Relaxed surfaces of Ag2HgSiTeSe3 (Cm)

Miller indices refer to the conventional cell with roughly a = 8.6 Å, b = 8.5 Å, c = 7.4 Å, beta = 125.0°. A slab's termination, or an adsorbate's site, needn't be the most stable one. Unless it was free, the lattice is the bulk crystal's, which may come from another functional.

A (010) slab (6 Ag, 3 Hg, 9 Se, 3 Si and 3 Te atoms), relaxed in r2SCAN+rVV10 with the first 10 atoms held:
24
Lattice="7.2536 0 0 -2.5722 6.9568 0 0 0 26.2206" pbc="T T F"
Ag 4.594 6.826 10.858
Ag 2.254 3.348 11.281
Se 4.71 4.287 11.295
Hg 3.695 0.195 13.11
Te 6.242 1.188 13.11
Si -1.32 3.672 13.11
Se 0.79 4.465 13.11
Ag 2.254 3.348 14.939
Se 4.71 4.287 14.926
Ag 4.594 6.826 15.363
Se 2.724 0.863 6.991
Ag 0.484 0.442 7.864
Te 1.637 4.61 8.695
Si 3.602 0.148 8.88
Se 5.696 1.096 9.058
Hg -0.689 3.651 9.551
Se 2.427 0.741 10.796
Se 2.427 0.741 15.425
Hg -0.689 3.651 16.67
Se 5.696 1.096 17.162
Si 3.602 0.148 17.341
Te 1.637 4.61 17.525
Ag 0.484 0.442 18.357
Se 2.724 0.863 19.23

A (110) slab (12 Ag, 6 Hg, 18 Se, 6 Si and 6 Te atoms), relaxed in r2SCAN+rVV10 with the first 22 atoms held:
48
Lattice="7.2536 0 0 -2.5722 10.7251 0 0 0 30.2843" pbc="T T F"
Se 4.71 4.506 11.492
Se -0.203 9.868 11.492
Hg 6.036 2.383 12.495
Hg 1.123 7.746 12.495
Te 1.329 3.027 13.25
Te 3.67 8.39 13.25
Ag 2.254 0.457 13.708
Ag 4.594 5.82 13.708
Se 4.71 1.056 14.432
Se -0.203 6.419 14.432
Si 1.021 4.638 15.141
Si 3.362 10.001 15.141
Se 3.131 5.152 15.744
Se -1.782 10.515 15.744
Ag 4.594 3.036 16.08
Ag -0.319 8.398 16.08
Se -0.203 3.655 16.787
Se 2.138 9.018 16.787
Hg 1.123 1.533 17.79
Hg 3.463 6.895 17.79
Te 3.67 2.177 18.545
Te -1.243 7.539 18.545
Te 6.057 4.193 7.587
Te 1.329 9.701 7.577
Hg -0.917 8.431 8.116
Ag 1.83 7.348 8.755
Se 2.528 2.033 8.877
Ag -0.02 2.233 9.011
Se 4.464 7.178 9.166
Si 5.871 5.34 9.702
Si 3.546 0.286 9.822
Se 5.725 0.64 10.416
Se 0.715 5.929 10.501
Ag 2.238 3.779 10.709
Ag 4.595 9.237 10.766
Ag -0.62 4.852 19.109
Ag 2.017 10.294 19.111
Se 2.004 5.553 19.653
Se 7.112 0.2 19.758
Si 3.363 3.864 20.427
Si -1.602 9.041 20.571
Ag -0.233 2.495 20.939
Ag 2.885 7.359 21.138
Se 0.685 9.241 21.146
Se 5.346 4.397 21.323
Hg 2.819 0.83 21.874
Se 2.06 3.144 22.222
Se 4.675 8.454 22.45

A (11-1) slab (12 Ag, 6 Hg, 18 Se, 6 Si and 6 Te atoms), relaxed in r2SCAN+rVV10 with the first 22 atoms held:
48
Lattice="7.2728 0 0 -2.8568 10.8371 0 0 0 30.0787" pbc="T T F"
Se 3.381 1.719 11.471
Se -1.684 7.138 11.471
Hg 2.32 4.02 12.426
Hg 4.528 9.439 12.426
Se -0.141 3.137 13.085
Se 2.067 8.556 13.085
Ag 3.877 0.055 13.399
Ag -1.188 5.473 13.399
Te 3.566 5.25 14.526
Te -1.499 10.669 14.526
Si -0.038 1.862 14.965
Si 2.17 7.28 14.965
Se 5.095 1.233 15.41
Se 0.03 6.651 15.41
Ag 3.557 3.11 16.283
Ag -1.508 8.529 16.283
Se 1.008 2.856 16.697
Se 3.216 8.274 16.697
Hg -0.053 5.157 17.652
Hg 2.155 10.575 17.652
Se 4.759 4.274 18.312
Se -0.305 9.693 18.312
Se 4.069 7.261 7.747
Se 2.054 2.212 7.793
Hg -1.001 8.381 8.068
Te 5.495 4.112 8.689
Ag 3.646 9.462 8.899
Te 0.936 9.95 8.866
Ag 0.857 4.078 9.084
Si 2.226 1.045 9.613
Si 4.416 6.052 9.757
Se 0.146 0.374 10.398
Se 2.235 5.793 10.406
Ag 5.84 2.51 10.815
Ag 0.721 7.968 10.761
Ag 1.866 1.36 18.647
Ag 3.675 6.603 18.669
Te 6.416 1.007 19.665
Te 1.096 6.435 19.818
Si 4.809 2.903 20.181
Si -0.263 8.576 20.322
Se 4.696 8.21 20.602
Se 2.831 2.179 20.918
Ag 1.022 3.957 20.976
Ag 2.578 9.941 21.229
Hg 5.182 5.984 21.539
Se 5.888 3.69 22.096
Se 0.426 9.277 22.282

A (111) slab (8 Ag, 4 Hg, 12 Se, 4 Si and 4 Te atoms), relaxed in r2SCAN+rVV10 with the first 12 atoms held:
32
Lattice="5.8512 0 0 2.7922 10.557 0 0 0 26.9305" pbc="T T F"
Se 3.156 0.937 11.185
Ag 7.48 9.391 11.568
Te 5.495 7.539 12.113
Hg 7.104 5.363 12.501
Se 5.689 3.075 12.668
Ag 1.388 0.987 13.062
Se 2.826 9.483 13.868
Si 4.141 7.685 14.213
Se 2.999 5.743 14.519
Ag 4.531 3.639 14.902
Te 2.545 1.788 15.447
Hg 6.947 10.169 15.835
Se 5.707 10.036 7.177
Se 6.097 6.359 7.303
Si 6.663 8.319 8.148
Te 5.385 2.471 8.574
Ag 1.213 4.575 8.91
Hg 1.485 0.635 9.04
Se 2.665 8.548 9.359
Ag 4.766 6.746 9.501
Se 3.155 4.804 10.522
Si 4.322 2.863 10.829
Se 5.648 7.787 15.948
Ag 1.782 5.987 16.863
Se 5.866 3.832 17.124
Si 1.182 1.897 17.604
Ag 3.936 7.721 17.793
Se 2.961 10.393 17.841
Hg 3.848 4.485 18.66
Ag 4.065 0.803 18.969
Te 2.344 6.536 19.523
Se 2.213 2.282 19.578

A (110) slab (16 Ag, 8 Hg, 24 Se, 8 Si and 8 Te atoms), relaxed in r2SCAN+rVV10 with the first 24 atoms held:
64
Lattice="7.2536 0 0 -2.5722 10.7251 0 0 0 35.579" pbc="T T F"
Se 4.71 1.056 14.432
Se -0.203 6.419 14.432
Si 1.021 4.638 15.141
Si 3.362 10.001 15.141
Se 3.131 5.152 15.744
Se -1.782 10.515 15.744
Ag 4.594 3.036 16.08
Ag -0.319 8.398 16.08
Se -0.203 3.655 16.787
Se 2.138 9.018 16.787
Hg 1.123 1.533 17.79
Hg 3.463 6.895 17.79
Te 3.67 2.177 18.545
Te -1.243 7.539 18.545
Ag -0.319 4.97 19.003
Ag 2.022 10.332 19.003
Se 7.051 0.206 19.726
Se 2.138 5.569 19.726
Si 3.362 3.788 20.436
Si -1.551 9.15 20.436
Se 5.472 4.302 21.039
Se 0.559 9.665 21.039
Ag -0.319 2.186 21.375
Ag 2.022 7.548 21.375
Te 1.281 9.644 7.405
Te 5.907 4.598 7.527
Hg -0.93 8.461 8.247
Se 2.647 2.17 8.61
Ag 0.117 2.662 8.688
Ag 1.977 7.428 8.787
Si 3.666 0.415 9.546
Se 4.493 7.469 9.63
Si 5.723 5.488 9.774
Se 5.886 0.874 9.995
Se 0.692 5.918 10.407
Ag 2.152 3.711 10.595
Ag 4.86 9.919 11.17
Se 0.182 9.944 11.272
Se 4.611 4.411 11.462
Hg 6.052 2.234 12.345
Hg 1.343 7.458 12.44
Te 1.33 3.018 13.2
Te 3.781 8.437 13.214
Ag 2.214 0.377 13.582
Ag 4.587 5.762 13.65
Se 2.134 2.876 22.155
Se 4.452 8.279 22.158
Hg 3.575 0.792 23.013
Hg -1.427 6.157 23.036
Te 6.14 1.23 23.937
Te 1.146 6.603 23.895
Ag 1.83 3.981 24.584
Ag 4.487 9.359 24.627
Se 4.459 4.643 24.922
Se -0.232 10.039 24.986
Si 5.777 2.959 25.769
Si 0.784 8.155 25.888
Ag 2.147 1.542 26.257
Ag 5.266 6.48 26.403
Se 3.051 8.321 26.559
Se 0.49 3.444 26.734
Hg 2.608 10.657 27.235
Se 4.434 2.257 27.544
Se -0.242 7.605 27.753

A (111) slab (12 Ag, 6 Hg, 18 Se, 6 Si and 6 Te atoms), relaxed in r2SCAN+rVV10 with the first 16 atoms held:
48
Lattice="5.8512 0 0 2.7922 10.557 0 0 0 33.5988" pbc="T T F"
Se 2.826 9.483 13.868
Si 4.141 7.685 14.213
Se 2.999 5.743 14.519
Ag 4.531 3.639 14.902
Te 2.545 1.788 15.447
Hg 6.947 10.169 15.835
Se 5.532 7.88 16.003
Ag 7.082 5.793 16.396
Se 5.728 3.731 17.203
Si 1.192 1.934 17.547
Se 2.842 10.548 17.854
Ag 4.373 8.445 18.236
Te 2.388 6.594 18.781
Hg 3.997 4.418 19.169
Se 2.582 2.129 19.337
Ag 4.133 0.042 19.73
Se 6.002 6.378 7.275
Se 5.605 10.046 7.317
Si 6.569 8.296 8.226
Te 5.368 2.38 8.62
Ag 6.984 4.549 8.815
Hg 1.557 0.684 9.269
Se 2.621 8.46 9.357
Ag 4.858 6.766 9.59
Se 3.153 4.837 10.36
Si 4.329 2.927 10.851
Se 3.142 1.054 11.421
Ag 7.794 9.758 11.428
Te 5.573 7.786 12.078
Hg 7.293 5.647 12.287
Se 5.745 3.335 12.591
Ag 1.138 1.128 13.123
Se 5.59 8.536 20.557
Si 6.909 6.717 20.927
Se 5.641 4.851 21.318
Ag 1.382 2.773 21.543
Te 5.296 0.865 22.169
Hg 3.867 9.242 22.59
Se 2.528 6.872 22.685
Ag 4.433 5.066 23.693
Se 2.726 2.887 23.797
Si 3.923 0.979 24.309
Ag 6.654 6.775 24.516
Se 5.708 9.47 24.58
Hg 6.61 3.568 25.379
Ag 3.748 10.457 25.688
Se 4.942 1.37 26.287
Te 5.128 5.602 26.314

A (010) slab (10 Ag, 5 Hg, 15 Se, 5 Si and 5 Te atoms), relaxed in r2SCAN+rVV10 with the first 12 atoms held:
40
Lattice="7.2536 0 0 -2.5722 6.9568 0 0 0 34.3835" pbc="T T F"
Ag 2.254 3.348 14.939
Se 4.71 4.287 14.926
Se 2.369 0.809 15.376
Ag 4.594 6.826 15.363
Si 3.593 0.194 17.192
Se 5.703 0.986 17.192
Hg -1.218 3.674 17.192
Te 1.329 4.667 17.192
Se 2.369 0.809 19.007
Ag 4.594 6.826 19.021
Ag 2.254 3.348 19.444
Se 4.71 4.287 19.458
Se 2.651 1.131 6.9
Ag 0.398 0.701 7.751
Te 1.338 4.714 8.342
Si 3.549 0.291 8.732
Se 5.612 1.241 9.008
Hg -0.913 4.002 9.58
Se 2.393 0.785 10.7
Ag 1.957 3.388 10.681
Ag 4.579 6.879 10.65
Se 4.54 4.316 11.374
Se 0.838 4.371 12.937
Hg 3.667 0.171 13.015
Te 6.255 1.149 13.057
Si -1.324 3.649 13.109
Te 6.255 1.149 21.327
Si -1.324 3.649 21.274
Hg 3.667 0.171 21.369
Se 0.838 4.371 21.446
Se 4.54 4.316 23.01
Se 2.393 0.785 23.684
Ag 1.957 3.388 23.702
Ag 4.579 6.879 23.733
Hg -0.913 4.002 24.803
Se 5.612 1.241 25.376
Si 3.549 0.291 25.651
Te 1.338 4.714 26.042
Ag 0.398 0.701 26.632
Se 2.651 1.131 27.484

A (021) slab (8 Ag, 4 Hg, 12 Se, 4 Si and 4 Te atoms), relaxed in r2SCAN+rVV10 with the first 11 atoms held:
32
Lattice="7.2728 0 0 -0.1649 8.3836 0 0 0 27.7208" pbc="T T F"
Ag 6.085 8.207 12.745
Si 2.335 2.213 12.843
Hg 2.32 6.464 12.89
Ag 5.93 4.01 13.095
Se 0.195 1.998 13.583
Se 3.381 4.07 13.577
Te 3.731 0.352 13.765
Se 7.132 6.185 13.956
Ag 3.877 3.97 16.122
Si -0.038 6.36 16.221
Hg 0.112 2.228 16.268
Se 4.377 6.566 6.995
Si 4.55 6.622 9.084
Ag 1.273 4.117 9.733
Ag 0.85 8.091 9.991
Se 5.825 0.026 10.126
Hg 4.869 2.459 10.1
Se 2.556 6.277 10.214
Te 6.041 4.839 10.321
Se 2.274 1.958 10.563
Ag 3.527 8.234 16.497
Se 5.069 6.173 16.918
Se 0.994 8.21 17.058
Te 1.359 4.519 17.25
Se 4.882 1.972 17.45
Ag 0.848 0.424 19.561
Hg 5.347 6.186 19.565
Si 4.663 2.084 19.733
Ag 0.751 3.504 19.714
Se 2.598 1.982 20.634
Se 5.702 3.868 20.764
Te 5.822 0.128 20.959

A (221) slab (10 Ag, 5 Hg, 15 Se, 5 Si and 5 Te atoms), relaxed in r2SCAN+rVV10 with the first 8 atoms held:
40
Lattice="5.8512 0 0 -0.1095 16.6457 0 0 0 23.2406" pbc="T T F"
Ag 1.388 0.83 11.429
Se 5.689 2.954 11.462
Ag 1.629 9.363 11.649
Se 0.097 11.5 11.695
Hg 1.253 5.23 11.756
Te 5.495 7.44 11.811
Si 1.24 13.464 11.784
Se -0.076 15.295 11.806
Se 5.617 15.493 6.848
Se 0.22 7.29 6.9
Te 5.491 3.084 7.414
Se 5.535 10.858 7.374
Ag 0.524 13.279 7.828
Hg 1.189 0.706 7.976
Ag 1.164 5.191 8.116
Si 0.814 9.058 8.067
Ag 4.736 7.205 9.13
Se 2.668 9.117 9.277
Ag 4.879 15.493 9.315
Se 3.233 1.046 9.633
Si 4.29 3.094 9.593
Hg 4.265 11.691 9.591
Te 2.543 13.787 9.636
Se 3.137 5.072 9.721
Se 2.583 13.193 13.634
Se 3.034 5.2 13.842
Se 3.027 9.208 13.84
Hg 3.819 15.484 13.789
Te 2.642 1.324 13.885
Ag 4.862 3.192 13.963
Si 4.144 7.207 13.973
Ag 4.76 11.422 14.055
Ag 0.91 5.087 15.274
Ag 0.639 13.501 15.348
Si 0.692 1.123 15.379
Hg 1.008 9.607 15.458
Se 5.382 7.19 15.829
Se 5.514 15.863 15.988
Se 5.813 2.928 16.393
Te 5.406 11.465 16.713

A (11-2) slab (8 Ag, 4 Hg, 12 Se, 4 Si and 4 Te atoms), relaxed in r2SCAN+rVV10 with the first 12 atoms held:
32
Lattice="5.8512 0 0 -2.5873 10.7215 0 0 0 27.4205" pbc="T T F"
Hg 1.41 2.795 11.485
Se 3.141 4.877 11.553
Ag 1.943 7.056 12.295
Se 3.101 9.344 12.572
Si 4.299 0.362 13.034
Te -0.199 2.374 13.654
Ag 4.495 4.887 13.766
Se 0.412 6.656 14.395
Se 2.983 0.036 14.836
Hg -1.335 8.676 14.768
Ag 1.786 2.215 15.578
Se 2.944 4.503 15.855
Se 3.541 5.672 7.704
Se 3.311 9.812 7.707
Ag 1.64 4.224 8.238
Hg 1.923 7.935 8.655
Ag 4.638 0.488 9.331
Se -0.264 3.123 9.334
Si 4.476 5.117 9.679
Ag -1.576 9.545 10.114
Te -0.064 7.19 10.384
Se 2.944 0.586 11.192
Si 1.54 6.226 16.34
Te 2.825 8.341 16.928
Ag 1.216 10.638 17.395
Se 0.151 1.609 17.631
Hg 4.403 4.211 18.129
Ag -0.729 8.097 18.301
Se 0.551 5.864 18.352
Si 1.943 1.302 18.889
Se 0.085 10.089 19.683
Te 2.946 3.136 20.161

A (221) slab (16 Ag, 8 Hg, 24 Se, 8 Si and 8 Te atoms), relaxed in r2SCAN+rVV10 with the first 23 atoms held:
64
Lattice="5.8512 0 0 -0.1095 16.6457 0 0 0 29.5844" pbc="T T F"
Se 0.097 11.5 11.695
Hg 1.253 5.23 11.756
Te 5.495 7.44 11.811
Si 1.24 13.464 11.784
Se -0.076 15.295 11.806
Ag 4.18 11.173 13.544
Se 2.63 13.297 13.576
Ag 4.531 3.06 13.763
Se 2.999 5.197 13.81
Te 2.545 1.137 13.926
Si 4.141 7.162 13.899
Se 2.826 8.992 13.921
Hg 4.045 15.573 13.87
Ag 1.231 4.871 15.658
Se 5.532 6.994 15.691
Ag 1.472 13.403 15.878
Se -0.06 15.54 15.924
Si 1.192 0.859 16.013
Se 5.728 2.689 16.035
Hg 1.095 9.27 15.985
Te 5.337 11.48 16.041
Se 2.582 0.692 17.805
Ag 4.023 15.214 17.773
Se 0.194 7.251 6.882
Se 5.602 15.47 6.859
Te 5.478 3.047 7.351
Se 5.519 10.819 7.36
Ag 0.513 13.247 7.807
Hg 1.186 0.686 7.977
Ag 1.159 5.142 8.073
Si 0.78 9.007 8.067
Ag 4.734 7.172 9.126
Se 2.651 9.084 9.254
Ag 4.858 15.473 9.323
Si 4.296 3.086 9.542
Se 3.232 1.041 9.628
Hg 4.296 11.704 9.564
Te 2.527 13.758 9.623
Se 3.127 5.059 9.683
Ag 1.373 0.848 11.398
Se 5.673 2.964 11.408
Ag 1.712 9.407 11.631
Ag 4.352 7.205 18.028
Hg 4.099 2.991 18.193
Te 2.463 5.192 18.155
Se 2.729 9.283 18.166
Si 3.975 11.192 18.15
Se 2.673 13.061 18.182
Se 5.307 10.959 20.018
Se 0.05 2.964 20.222
Se -0.028 6.957 20.18
Hg 0.71 13.236 20.15
Te 5.308 15.743 20.208
Ag 1.831 0.912 20.35
Si 1.163 4.991 20.332
Ag 1.599 9.179 20.568
Ag 3.75 2.889 21.625
Ag 3.369 11.297 21.746
Si 3.341 15.57 21.695
Hg 3.857 7.381 21.857
Se 2.352 4.972 22.22
Se 2.409 13.674 22.332
Se 2.802 0.731 22.768
Te 2.425 9.224 23.159
